Relaxed structures: BiOCl on GeS

In the stack, the two sheets are strained by up to about 3% to share a cell.

The stack (Bi22Cl22Ge20O22S20), relaxed in r2SCAN+rVV10:
106
Lattice="8.5202 0 0 -3.7757 19.1106 0 0 0 25.2012" pbc="T T F"
Ge 5.963 0.685 7.001
Ge 0.468 2.593 7.012
Ge 3.502 4.499 7.022
Ge 6.537 6.41 7.004
Ge 1.042 8.319 7.008
Ge 4.065 10.236 6.99
Ge -1.415 12.15 7.017
Ge 1.608 14.055 7.017
Ge 4.654 15.968 7.016
Ge -0.853 17.871 6.992
S 6.443 9.836 7.245
S 1.53 17.481 7.246
S 8.329 0.284 7.304
S 2.844 2.184 7.277
S 5.873 4.099 7.323
S 0.394 6.007 7.279
S 3.415 7.925 7.304
S 0.955 11.742 7.317
S 3.985 13.66 7.296
S -1.497 15.56 7.315
S 5.581 1.228 9.321
S 0.101 3.149 9.327
S 3.13 5.053 9.339
S 6.176 6.955 9.309
S 0.662 8.874 9.318
S 3.709 10.78 9.301
S -1.794 12.7 9.34
S 1.249 14.619 9.328
S 4.274 16.516 9.329
S -1.208 18.419 9.295
Ge 3.202 1.627 9.585
Ge 6.249 3.532 9.63
Ge 0.75 5.475 9.596
Ge 3.802 7.364 9.613
Ge -1.725 9.286 9.557
Ge 1.34 11.176 9.618
Ge 4.347 13.095 9.608
Ge -1.119 15.013 9.628
Ge 1.891 16.953 9.561
Ge -3.581 18.826 9.609
Cl 7.101 1.052 12.872
Cl 3.687 2.793 12.897
Cl 0.224 4.496 12.889
Cl 5.3 6.247 12.867
Cl 1.855 7.988 12.879
Cl -1.561 9.728 12.912
Cl 3.499 11.467 12.875
Cl 0.053 13.211 12.867
Cl 5.138 14.934 12.879
Cl 1.698 16.65 12.911
Cl -1.748 18.415 12.873
Bi 4.571 0.175 14.273
Bi 1.123 1.908 14.265
Bi 6.205 3.644 14.26
Bi 2.772 5.382 14.267
Bi -0.673 7.12 14.27
Bi 4.397 8.853 14.268
Bi 0.962 10.596 14.267
Bi 6.042 12.337 14.268
Bi 2.598 14.068 14.264
Bi -0.847 15.8 14.263
Bi 4.241 17.543 14.271
O 0.31 0.171 15.538
O 2.849 1.039 15.535
O 5.389 1.907 15.542
O 7.929 2.773 15.537
O 1.947 3.645 15.54
O 4.487 4.516 15.539
O 7.026 5.384 15.542
O 1.046 6.25 15.536
O 3.585 7.12 15.539
O 6.122 7.988 15.536
O 0.144 8.856 15.543
O 2.683 9.725 15.534
O 5.22 10.595 15.539
O -0.759 11.466 15.538
O 1.78 12.331 15.542
O 4.32 13.2 15.538
O -1.661 14.068 15.541
O 0.876 14.936 15.538
O 3.419 15.805 15.541
O -2.565 16.675 15.536
O -0.026 17.544 15.541
O 2.516 18.413 15.536
Bi 7.11 1.04 16.81
Bi 3.666 2.778 16.809
Bi 0.226 4.513 16.808
Bi 5.309 6.251 16.811
Bi 1.863 7.987 16.811
Bi -1.58 9.727 16.808
Bi 3.503 11.463 16.809
Bi 0.062 13.2 16.812
Bi 5.136 14.938 16.811
Bi 1.694 16.674 16.807
Bi -1.742 18.411 16.81
Cl 4.57 0.169 18.2
Cl 1.13 1.907 18.203
Cl 6.205 3.643 18.202
Cl 2.765 5.383 18.202
Cl -0.674 7.119 18.203
Cl 4.403 8.854 18.202
Cl 0.96 10.594 18.203
Cl 6.04 12.331 18.202
Cl 2.601 14.068 18.203
Cl -0.84 15.806 18.203
Cl 4.236 17.541 18.201
